Relaxed structures from a DFT study of these cases:
- an O vacancy near the interface of amorphous Al2O3 on amorphous InGa3Zn2O8
- an O vacancy with added N near the interface of amorphous Al2O3 on amorphous InGa3Zn2O8

They can include metastable forms and reference structures, such as a clean host or a free molecule. Learned potentials proposed many of the starting structures, and made any amorphous part.

A periodic cell (Al52Ga30In10NO157Zn20, net moment 1 μB), relaxed in r2SCAN:
270
Lattice="11 0 0 0 11 0 0 0 25.3497" pbc="T T T"
Ga 8.37 3.94 0.226
O 7.872 9.416 0.227
O 0.294 9.94 0.274
In 2.519 3.924 0.436
Zn 7.611 0.376 0.723
Zn 3.632 0.69 0.691
O 5.609 7.23 0.747
Ga 9.591 9.112 0.918
Ga 5.54 5.251 0.955
Ga 3.465 7.376 0.972
O 3.687 5.498 1.143
O 5.819 3.21 1.2
O 8.972 5.474 1.169
O 1.532 7.754 1.181
In 0.003 6.217 1.265
O 8.969 2.827 1.595
O 3.012 2.308 1.668
Zn 10.911 2.888 1.681
O 3.306 10.106 1.711
O 0.378 1.015 1.763
Zn 1.452 9.723 1.894
O 8.995 10.58 2.131
O 6.276 0.365 2.159
O 0.803 4.461 2.305
O 9.863 7.82 2.315
Ga 6.031 2.106 2.611
O 6.001 5.512 2.793
Zn 8.309 6.41 2.774
O 3.923 7.825 2.772
O 7.261 7.999 3.102
Ga 10.303 0.394 3.154
Zn 8.682 3.674 3.27
Ga 5.618 7.293 3.315
Ga 2.817 2.013 3.444
Ga 3.849 9.85 3.437
In 7.282 10.017 3.447
O 0.384 9.843 3.589
O 0.929 6.712 3.821
O 4.639 2.547 3.852
O 7.273 2.455 3.933
Zn 4.764 4.587 3.903
Ga 10.708 8.085 3.946
O 2.868 0.341 4.111
Ga 1.256 4.803 4.064
O 9.995 1.863 4.274
O 8.704 5.234 4.308
Zn 2.772 7.131 4.29
O 5.418 9.748 4.378
O 1.745 2.941 4.566
O 3.089 5.213 4.666
O 8.643 10.676 4.919
O 2.939 8.902 5.018
O 5.157 7.198 5.147
Zn 1.611 10.355 5.123
Ga 8.292 1.515 5.2
Ga 5.462 2.446 5.555
O 5.875 4.254 5.62
O 10.011 7.985 5.606
O 0.495 4.692 5.799
Zn 10.674 2.909 5.86
Ga 4.609 8.82 5.954
O 6.623 1.131 6.086
In 7.78 4.979 6.212
Zn 4.766 5.859 6.417
O 8.73 2.85 6.494
In 2.414 3.856 6.519
Zn 10.71 6.314 6.577
O 4.011 2.416 6.713
In 9.085 9.547 6.67
O 0.534 10.284 6.661
O 4.498 10.418 6.959
O 7.051 9.143 7.187
Ga 6.273 10.79 7.347
O 0.927 2.457 7.427
O 1.34 7.025 7.393
O 9.168 5.71 7.49
Zn 1.458 0.578 7.743
O 3.611 5.072 7.748
O 6.281 5.989 7.653
Ga 0.838 8.71 7.708
O 4.186 8.005 7.766
O 8.84 0.235 8.06
Ga 4.397 1.89 8.424
O 10.092 8.755 8.383
In 8.014 2.2 8.468
Ga 3.816 9.749 8.632
O 6.09 1.145 8.664
Zn 2.828 6.672 8.702
In 6.141 7.795 8.784
O 3.106 0.7 8.861
Ga 5.42 4.805 8.945
O 1.99 9.489 8.865
O 7.099 3.97 9.07
Ga 0.351 2.738 9.201
Zn 8.72 5.125 9.264
O 9.627 3.208 9.53
O 4.48 3.258 9.639
O 5.438 9.675 9.59
O 0.232 0.869 9.68
O 1.598 3.949 9.81
Ga 9.563 10.95 9.769
Ga 9.483 7.867 9.854
O 4.848 6.253 9.999
O 7.758 7.289 9.961
Zn 1.858 10.987 10.328
O 10.018 6.204 10.382
Zn 6.254 0.218 10.489
O 8.174 0.989 10.548
O 2.026 6.892 10.574
Ga 3.068 3.341 10.803
O 9.833 9.457 10.887
In 0.7 5.376 11.202
O 2.918 9.758 11.304
O 2.462 1.719 11.469
In 9.113 2.617 11.653
Ga 4.489 6.301 11.822
Zn 7.835 6.328 11.786
Ga 2.163 8.222 11.87
O 0.016 3.512 12.043
O 5.319 0.814 12.08
O 8.152 4.439 12.134
O 3.569 4.598 12.064
O 6.09 6.984 12.433
Zn 3.581 0.135 12.488
O 10.285 1.123 12.749
Ga 1.064 1.596 12.725
Ga 9.884 9.102 12.724
O 3.462 7.419 12.942
O 8.462 7.936 12.893
O 0.609 8.295 12.98
O 0.551 5.653 13.308
O 1.892 0.07 13.488
Ga 6.376 0.99 13.543
O 7.934 2.029 13.571
Ga 6.779 8.309 13.646
Zn 4.037 3.893 13.783
Al 0.152 4.037 13.839
Al 7.804 4.03 13.832
O 1.447 2.807 14.012
O 5.97 4.056 13.95
O 6.689 10.164 14.097
O 9.752 10.079 14.243
Al 0.608 7.059 14.316
Ga 9.529 1.01 14.515
O 9.531 3.833 14.54
O 7.661 5.624 14.785
Al 3.685 7.431 14.774
O 4.08 5.642 14.95
O 5.727 7.477 15.023
Al 5.875 5.47 15.141
O 3.234 9.229 15.087
Al 1.915 10.461 15.122
N 5.692 1.401 15.301
O 2.02 6.81 15.288
O 10.226 7.363 15.347
O 3.297 3.38 15.614
Al 9.825 9.114 15.745
Al 1.536 2.49 15.816
O 0.815 4.288 15.83
Al 2.516 5.13 15.849
O 8.422 0.351 15.935
O 10.659 1.909 15.891
Al 8.662 6.588 15.918
Al 6.681 10.864 15.941
O 8.143 8.384 16.017
O 2.342 0.906 16.055
O 0.551 9.736 16.076
Al 4.82 2.751 16.329
Al 9.932 3.607 16.355
O 5.596 9.648 16.486
O 5.826 4.196 16.582
Al 6.413 8.063 16.72
Al 3.95 9.292 16.712
O 8.201 2.92 16.926
O 9.158 5.189 16.948
O 4.122 7.591 17.029
O 7.005 6.379 17.146
Al 7.407 4.495 17.347
Al 8.277 1.272 17.455
O 2.634 5.287 17.602
O 2.891 10.152 17.709
O 4.361 1.908 17.808
O 1.665 2.577 17.789
Al 1.093 9.623 17.816
O 6.861 0.315 17.858
Al 2.703 0.969 17.932
O 10.462 3.502 18.211
Al 2.926 6.952 18.153
O 1.47 7.94 18.202
O 10.324 9.165 18.339
Al 1.307 4.341 18.401
O 6.835 8.503 18.425
O 0.988 0.266 18.608
O 9.499 0.917 18.633
Al 0.06 1.861 18.591
O 0.264 5.74 18.72
Al 7.383 6.877 18.912
Al 9.581 5.066 18.963
Al 10.847 7.467 19.004
O 7.63 4.768 19.102
O 9.113 6.879 19.073
Al 6.481 10.121 19.209
Al 9.538 10.311 19.441
Al 4.911 1.733 19.467
O 4.851 9.426 19.703
O 3.344 0.886 19.837
O 3.568 6.835 19.783
O 2.065 4.247 20.097
O 6.079 6.485 20.061
O 5.922 3.036 20.181
O 8.005 10.007 20.188
O 6.002 0.627 20.339
O 0.596 1.968 20.298
Al 1.079 0.217 20.509
Al 6.254 4.781 20.531
Al 5.047 7.869 20.621
O 2.049 9.686 20.557
O 9.873 4.723 20.706
O 0.214 7.529 20.74
Al 3.717 10.288 20.741
Al 3.049 5.549 20.847
O 10.479 10.491 20.876
Al 1.448 3.078 21.292
Al 6.699 1.878 21.44
O 4.474 4.713 21.461
Al 0.119 5.851 21.554
Al 1.747 8.161 21.559
O 6.326 8.542 21.72
O 3.672 8.343 21.849
O 1.893 6.308 21.932
Al 7.682 9.568 21.871
O 8.351 2.414 21.951
O 7.268 4.946 22.05
Al 8.944 4.271 22.163
O 1.181 0.42 22.301
O 2.829 2.505 22.29
O 0.555 4.049 22.418
O 4.068 10.976 22.435
Al 10.718 10.236 22.637
Al 4.258 3.47 22.694
O 9.173 9.094 22.736
O 7.188 0.158 22.768
O 5.728 2.487 22.826
O 9.857 6.051 22.804
Al 2.644 0.875 23.061
O 0.89 8.866 23.058
Al 8.549 1.419 23.438
Al 6.641 5.838 23.456
O 5.069 6.472 23.456
Al 4.309 8.008 23.455
Al 5.501 10.858 23.518
Al 9.323 7.511 23.565
O 10.048 0.535 23.877
O 9.335 3.77 23.943
Al 0.1 4.015 24.082
O 7.659 7.151 24.082
O 5.462 9.216 24.18
O 4.144 3.547 24.448
O 2.972 8.074 24.616
O 2.195 0.595 24.708
O 7.59 1.935 24.846
Al 5.78 2.63 24.766
O 6.704 4.626 24.825
Al 1.141 8.423 24.79
O 5.167 0.917 24.879
O 0.979 5.212 25.01
O 10.348 7.738 25.001
O 0.586 2.638 25.086
Al 6.649 8.245 25.087
Al 0.483 0.793 25.237

A periodic cell (Al52Ga30In10NO157Zn20, net moment 1 μB), relaxed in r2SCAN:
270
Lattice="11 0 0 0 11 0 0 0 25.3497" pbc="T T T"
Ga 8.351 3.906 0.229
O 7.853 9.375 0.221
O 0.267 9.902 0.278
In 2.499 3.9 0.433
Zn 7.549 0.327 0.713
Zn 3.587 0.674 0.675
O 5.599 7.194 0.738
Ga 9.57 9.086 0.924
Ga 5.527 5.234 0.959
Ga 3.419 7.34 1
O 5.773 3.189 1.205
O 3.669 5.468 1.155
O 8.933 5.463 1.16
In 10.966 6.187 1.246
O 1.497 7.724 1.191
O 8.963 2.821 1.611
O 2.973 2.285 1.671
Zn 10.909 2.862 1.693
O 3.276 10.096 1.718
O 0.342 0.981 1.759
Zn 1.424 9.704 1.896
O 8.966 10.55 2.132
O 6.257 0.348 2.18
O 0.771 4.457 2.32
O 9.85 7.794 2.324
Ga 6.024 2.093 2.617
O 5.991 5.504 2.798
Zn 8.286 6.401 2.77
O 3.907 7.815 2.778
O 7.242 7.993 3.11
Ga 10.27 0.372 3.159
Zn 8.678 3.676 3.275
Ga 5.602 7.284 3.322
Ga 3.832 9.851 3.441
Ga 2.808 2.006 3.452
In 7.27 10.009 3.471
O 0.363 9.827 3.595
O 4.632 2.537 3.861
O 7.266 2.452 3.938
Zn 4.759 4.572 3.904
O 0.933 6.711 3.866
Ga 10.696 8.067 3.957
O 2.849 0.336 4.121
Ga 1.25 4.804 4.073
O 9.997 1.859 4.274
O 8.707 5.238 4.308
Zn 2.779 7.13 4.327
O 5.399 9.757 4.389
O 1.739 2.939 4.575
O 3.09 5.203 4.671
O 8.656 10.679 4.918
O 2.931 8.909 5.037
Zn 1.586 10.346 5.122
Ga 8.299 1.521 5.206
O 5.131 7.214 5.154
Ga 5.476 2.444 5.559
O 5.891 4.255 5.62
O 10.027 7.997 5.637
O 0.509 4.692 5.821
Zn 10.699 2.897 5.858
Ga 4.601 8.847 5.971
O 6.639 1.131 6.095
In 7.801 4.982 6.216
Zn 4.791 5.853 6.407
O 8.748 2.858 6.498
In 2.432 3.858 6.525
Zn 10.74 6.322 6.59
O 4.035 2.429 6.731
In 9.12 9.575 6.69
O 0.536 10.295 6.682
O 4.526 10.442 6.987
O 7.085 9.161 7.195
O 0.953 2.446 7.433
Ga 6.303 10.807 7.382
O 9.186 5.731 7.488
O 1.34 7.047 7.452
O 6.306 6.009 7.641
O 3.63 5.086 7.742
Zn 1.507 0.573 7.755
O 4.208 8.042 7.786
Ga 0.85 8.736 7.751
O 8.848 0.251 8.075
Ga 4.437 1.921 8.446
In 8.04 2.217 8.485
O 10.117 8.846 8.469
O 6.123 1.173 8.685
Zn 2.878 6.698 8.703
Ga 3.855 9.782 8.671
In 6.18 7.822 8.766
O 3.144 0.737 8.89
Ga 5.449 4.829 8.939
O 2.017 9.541 8.874
O 7.129 4 9.076
Ga 0.375 2.734 9.203
Zn 8.786 5.125 9.257
O 9.659 3.225 9.532
O 5.495 9.708 9.609
O 0.246 0.873 9.705
O 4.501 3.298 9.656
O 1.616 3.955 9.814
Ga 9.588 10.932 9.781
Ga 9.514 7.907 9.92
O 4.858 6.296 9.956
O 7.787 7.326 9.969
Zn 1.901 0.041 10.355
O 10.077 6.23 10.364
Zn 6.307 0.241 10.548
O 8.212 1.012 10.553
O 2.112 6.923 10.615
Ga 3.084 3.347 10.818
O 9.798 9.478 10.986
In 0.752 5.391 11.192
O 3.004 9.802 11.288
O 2.449 1.747 11.493
In 9.167 2.597 11.668
Zn 7.861 6.306 11.71
Ga 4.439 6.354 11.759
Ga 2.205 8.295 11.88
O 5.315 1.041 12.008
O 3.524 4.67 12.044
O 0.013 3.529 12.061
O 8.237 4.469 12.114
O 6.093 6.871 12.4
Zn 3.678 0.178 12.482
O 10.294 1.049 12.802
Ga 1.068 1.554 12.767
Ga 9.857 9.116 12.842
O 3.511 7.485 12.961
O 8.531 7.817 12.959
O 0.642 8.349 12.981
O 0.667 5.659 13.294
Ga 6.165 1.893 13.37
O 1.983 0.063 13.479
Ga 6.761 8.202 13.521
O 8.028 2.121 13.595
O 6.008 3.727 13.595
O 6.596 9.993 13.737
Al 0.159 4.072 13.836
Zn 4.125 4.133 13.774
Al 7.836 4.109 13.799
O 1.375 2.791 14.035
Al 0.723 7.087 14.264
O 9.717 10.029 14.436
Ga 9.455 0.954 14.563
O 9.538 4.031 14.578
O 7.511 5.617 14.784
Al 3.768 7.522 14.799
O 4.209 5.719 15.002
N 5.538 1.392 15.119
O 5.783 7.614 15.081
O 3.415 9.325 15.086
Al 2.048 10.494 15.122
O 2.113 6.85 15.265
O 10.363 7.301 15.33
Al 6.528 10.791 15.276
O 3.287 3.471 15.525
Al 5.887 5.804 15.609
Al 8.801 6.505 15.709
Al 1.509 2.527 15.81
Al 2.533 5.168 15.847
O 8.086 0.388 15.896
O 10.569 1.916 15.871
O 0.829 4.317 15.859
Al 9.985 9.012 15.948
O 2.36 0.974 16.033
O 0.722 9.681 16.025
O 8.296 8.225 16.082
Al 4.768 2.759 16.225
Al 9.858 3.586 16.365
O 5.846 4.153 16.478
O 5.791 9.794 16.508
Al 6.629 8.211 16.739
Al 4.118 9.373 16.734
O 8.149 2.889 16.94
O 9.046 5.202 16.921
O 4.111 7.661 17.019
O 6.735 6.383 17.174
Al 7.375 4.445 17.352
Al 8.025 1.228 17.464
O 2.643 5.321 17.596
O 2.97 10.218 17.649
O 4.353 2.015 17.723
O 1.618 2.587 17.757
Al 1.215 9.643 17.757
Al 2.756 1.046 17.926
Al 2.94 6.991 18.146
O 10.268 9.139 18.086
O 10.399 3.491 18.186
O 1.481 7.977 18.225
O 6.599 0.637 18.328
Al 1.274 4.354 18.34
O 9.435 0.834 18.468
Al 10.998 1.823 18.52
O 6.931 8.552 18.466
O 0.985 0.235 18.565
O 0.208 5.75 18.587
Al 9.549 5.077 18.946
Al 7.334 6.849 18.933
Al 10.836 7.457 18.947
O 7.597 4.795 19.078
O 9.081 6.886 19.079
Al 5.208 1.577 19.236
Al 9.536 10.265 19.333
Al 6.458 10.082 19.378
O 3.463 0.943 19.691
O 4.809 9.365 19.654
O 3.54 6.808 19.776
O 6.051 2.926 20.143
O 1.966 4.254 20.066
O 6.044 6.452 20.09
O 0.552 1.915 20.235
O 8.043 10.098 20.223
Al 1.077 0.168 20.464
Al 6.23 4.713 20.527
O 5.796 0.477 20.63
Al 4.991 7.842 20.638
O 2.181 9.746 20.585
O 9.867 4.716 20.671
O 0.267 7.515 20.671
Al 3.858 10.474 20.684
Al 3.02 5.504 20.821
O 10.527 10.341 20.758
Al 1.382 3.042 21.245
O 4.448 4.614 21.392
Al 6.654 1.828 21.493
Al 0.117 5.846 21.529
Al 1.807 8.161 21.531
O 6.334 8.59 21.618
O 1.875 6.258 21.926
O 3.672 8.208 21.885
Al 7.69 9.582 21.888
O 8.334 2.354 21.978
O 7.267 4.891 22.033
Al 8.956 4.224 22.146
O 1.092 0.419 22.263
O 2.762 2.462 22.256
O 0.48 3.983 22.397
O 3.994 10.935 22.489
Al 10.71 10.19 22.581
Al 4.205 3.407 22.669
O 9.181 9.068 22.713
O 9.853 6.048 22.763
O 7.184 0.11 22.853
O 5.698 2.472 22.851
Al 2.561 0.835 23.045
O 0.897 8.841 23.035
Al 6.645 5.774 23.448
O 5.069 6.394 23.442
Al 8.521 1.367 23.467
Al 9.312 7.485 23.548
Al 4.279 7.915 23.487
Al 5.454 10.808 23.531
O 10.025 0.485 23.873
O 9.311 3.781 23.947
O 7.645 7.119 24.048
Al 0.077 3.974 24.076
O 5.445 9.148 24.153
O 4.09 3.497 24.431
O 2.946 8.02 24.638
O 2.142 0.56 24.698
Al 5.747 2.604 24.771
O 6.682 4.585 24.831
Al 1.117 8.396 24.78
O 5.163 0.872 24.904
O 7.575 1.922 24.871
O 0.959 5.175 24.999
O 10.329 7.708 24.988
O 0.546 2.603 25.089
Al 6.638 8.199 25.074
Al 0.434 0.757 25.234

A periodic cell (Al52Ga30In10NO157Zn20, charge +1), relaxed in r2SCAN:
270
Lattice="11 0 0 0 11 0 0 0 25.3497" pbc="T T T"
Ga 8.38 3.918 0.236
O 7.901 9.421 0.235
O 0.318 9.943 0.283
In 2.528 3.924 0.452
Zn 7.662 0.392 0.726
Zn 3.653 0.686 0.7
O 5.602 7.213 0.693
Ga 9.616 9.108 0.94
Ga 5.551 5.245 0.967
Ga 3.473 7.368 0.991
O 5.833 3.213 1.214
O 3.697 5.492 1.167
O 8.985 5.464 1.154
O 1.548 7.753 1.204
In 0.019 6.208 1.277
O 9.004 2.808 1.597
O 3.033 2.307 1.676
Zn 10.945 2.887 1.713
O 3.325 10.102 1.719
O 0.407 1.009 1.796
Zn 1.466 9.738 1.917
O 6.3 0.346 2.133
O 9.03 10.581 2.137
O 0.83 4.467 2.334
O 9.887 7.803 2.331
Ga 6.054 2.079 2.612
O 6.017 5.513 2.798
Zn 8.322 6.38 2.771
O 3.961 7.821 2.78
O 7.279 7.992 3.045
Ga 10.322 0.386 3.194
Zn 8.726 3.607 3.298
Ga 5.648 7.287 3.341
Ga 2.834 1.99 3.447
Ga 3.87 9.846 3.445
In 7.31 10.009 3.431
O 0.405 9.829 3.618
O 7.302 2.397 3.931
O 4.662 2.49 3.861
Zn 4.792 4.518 3.872
O 0.958 6.7 3.867
Ga 10.729 8.072 3.962
O 2.866 0.322 4.122
Ga 1.299 4.799 4.1
O 10.007 1.865 4.309
O 8.716 5.197 4.295
Zn 2.796 7.142 4.282
O 5.45 9.746 4.367
O 1.806 2.959 4.575
O 3.164 5.238 4.698
O 8.685 10.65 4.906
O 2.997 8.894 5.032
Ga 8.286 1.476 5.236
O 5.25 7.214 5.178
Zn 1.644 10.323 5.166
Ga 5.454 2.364 5.588
O 5.87 4.185 5.599
O 10.02 7.945 5.617
O 0.519 4.668 5.834
Zn 10.641 2.905 5.921
Ga 4.682 8.852 5.969
O 6.64 1.073 6.131
In 7.767 4.92 6.173
Zn 4.723 5.808 6.306
O 8.707 2.834 6.52
In 2.402 3.757 6.571
Zn 10.72 6.292 6.586
In 9.076 9.506 6.659
O 0.558 10.232 6.695
O 4.021 2.369 6.757
O 4.549 10.421 7
O 7.041 9.083 7.16
O 0.899 2.407 7.452
O 9.136 5.709 7.456
O 1.313 6.994 7.482
Ga 6.327 10.753 7.506
O 6.243 5.944 7.566
O 3.634 5.047 7.689
O 4.188 8.008 7.741
Zn 1.417 0.527 7.829
Ga 0.842 8.696 7.785
O 8.754 0.173 8.061
O 10.072 8.769 8.413
Ga 4.432 1.83 8.474
In 7.954 2.154 8.502
O 6.107 1.143 8.734
Zn 2.899 6.681 8.656
In 6.135 7.761 8.729
Ga 3.827 9.748 8.658
O 3.109 0.664 8.883
Ga 5.36 4.772 8.878
O 7.078 4.007 9.026
O 2.007 9.432 8.958
Zn 8.776 5.052 9.223
Ga 0.332 2.674 9.255
O 9.584 3.142 9.501
O 5.505 9.669 9.55
O 4.44 3.262 9.626
O 0.218 0.782 9.658
O 1.596 3.937 9.738
Ga 9.433 7.825 9.839
Ga 9.539 10.875 9.753
O 4.777 6.256 9.869
O 7.724 7.187 9.93
O 10.075 6.183 10.28
Zn 1.972 0.059 10.443
O 8.181 0.884 10.608
O 2.227 6.839 10.648
Ga 3.037 3.281 10.798
O 9.717 9.38 10.908
Zn 6.251 10.87 10.986
In 0.756 5.374 11.1
O 3.026 9.756 11.33
O 2.258 1.767 11.418
In 9.092 2.489 11.65
Zn 7.71 6.169 11.661
Ga 4.221 6.279 11.655
O 10.885 3.565 11.89
Ga 2.158 8.282 11.859
O 5.194 1.156 12.092
O 8.152 4.369 12.134
O 3.444 4.579 12.05
O 5.919 6.557 12.362
Ga 9.727 8.972 12.724
O 5.915 9.746 12.729
Zn 4.061 10.605 12.752
O 10.361 1.14 12.863
Ga 1.185 1.458 12.874
O 8.317 7.769 12.865
O 0.557 8.265 12.888
O 3.436 7.446 12.964
O 0.679 5.581 13.229
Ga 6.471 8.11 13.235
O 2.082 -0.001 13.519
Ga 6.094 1.794 13.522
O 8.002 2.068 13.624
Al 0.043 4.003 13.597
O 5.989 3.662 13.738
Al 7.82 4.033 13.849
Zn 4.105 4.108 13.777
O 1.288 2.845 14.064
Al 0.705 7.01 14.18
O 9.628 10.011 14.232
Ga 9.444 0.981 14.531
O 9.564 4.026 14.558
O 7.498 5.555 14.807
Al 3.706 7.472 14.778
O 4.182 5.696 15.015
O 5.766 7.617 14.976
O 3.302 9.262 15.077
O 10.297 7.291 15.161
Al 1.977 10.479 15.167
N 5.498 1.471 15.281
O 2.05 6.796 15.251
O 3.233 3.466 15.578
Al 5.868 5.798 15.594
Al 8.764 6.512 15.688
Al 9.924 9.018 15.679
O 8.248 0.384 15.937
O 10.552 1.932 15.927
Al 1.46 2.542 15.857
Al 2.518 5.16 15.894
O 2.277 0.965 16.076
O 0.828 4.307 16.146
O 8.319 8.258 16.051
O 0.581 9.712 16.054
Al 6.484 0.279 16.22
Al 4.724 2.808 16.317
Al 9.943 3.667 16.373
O 5.694 9.771 16.355
O 5.8 4.205 16.588
Al 6.623 8.251 16.617
Al 4.044 9.339 16.687
O 8.197 2.951 16.904
O 9.079 5.251 16.92
O 4.115 7.64 16.988
O 6.771 6.443 17.115
Al 7.395 4.479 17.346
Al 8.361 1.325 17.463
O 2.693 5.348 17.637
O 2.93 10.191 17.648
O 4.329 1.961 17.814
O 1.638 2.582 17.844
Al 1.116 9.641 17.82
O 6.813 0.531 17.987
Al 2.691 1.004 17.958
Al 2.959 7.015 18.16
O 1.486 7.968 18.212
O 10.388 3.517 18.251
Al 1.255 4.397 18.269
O 10.348 9.18 18.35
O 6.899 8.632 18.358
O 1.009 0.271 18.627
Al 0.066 1.896 18.638
O 0.205 5.785 18.635
O 9.527 0.908 18.652
Al 7.34 6.951 18.86
Al 9.545 5.109 18.984
Al 10.832 7.492 18.994
O 7.606 4.818 19.074
O 9.071 6.922 19.085
Al 6.498 10.179 19.285
Al 4.941 1.755 19.458
Al 9.568 10.308 19.465
O 4.872 9.442 19.704
O 3.369 0.901 19.831
O 3.577 6.889 19.798
O 1.992 4.313 20.06
O 6.087 6.544 20.051
O 5.957 3.057 20.171
O 8.026 10.054 20.22
O 0.593 1.964 20.338
O 5.976 0.64 20.41
Al 1.096 0.219 20.532
Al 6.254 4.82 20.52
Al 5.032 7.887 20.65
O 2.081 9.698 20.559
O 9.873 4.76 20.71
O 0.237 7.513 20.729
Al 3.035 5.564 20.806
Al 3.744 10.326 20.758
O 10.506 10.474 20.897
Al 1.451 3.121 21.27
O 4.465 4.724 21.417
Al 6.706 1.916 21.459
Al 0.137 5.847 21.581
Al 1.77 8.181 21.57
O 6.342 8.605 21.703
O 8.364 2.438 21.949
O 1.913 6.331 21.931
O 3.69 8.377 21.874
Al 7.714 9.613 21.912
O 7.274 4.971 22.038
Al 8.95 4.29 22.168
O 1.204 0.412 22.32
O 2.828 2.535 22.275
O 0.563 4.076 22.421
O 4.08 0.005 22.45
Al 4.257 3.504 22.688
Al 10.742 10.248 22.667
O 7.21 0.187 22.798
O 5.735 2.532 22.831
O 9.866 6.058 22.82
O 9.194 9.106 22.759
Al 2.656 0.909 23.074
O 0.902 8.86 23.069
O 5.09 6.491 23.379
Al 8.584 1.471 23.455
Al 6.66 5.843 23.464
Al 4.315 8.023 23.481
Al 5.516 10.88 23.529
Al 9.339 7.52 23.585
O 10.066 0.555 23.893
O 9.348 3.753 23.938
Al 0.112 4.015 24.092
O 7.667 7.166 24.079
O 5.489 9.227 24.174
O 4.146 3.576 24.446
O 2.984 8.068 24.633
O 2.213 0.618 24.72
Al 5.784 2.656 24.77
O 6.709 4.628 24.824
Al 1.156 8.424 24.809
O 5.174 0.944 24.878
O 7.602 1.965 24.857
O 0.992 5.215 25.016
O 10.366 7.74 25.018
O 0.598 2.644 25.106
Al 6.672 8.261 25.1
Al 0.505 0.8 25.264
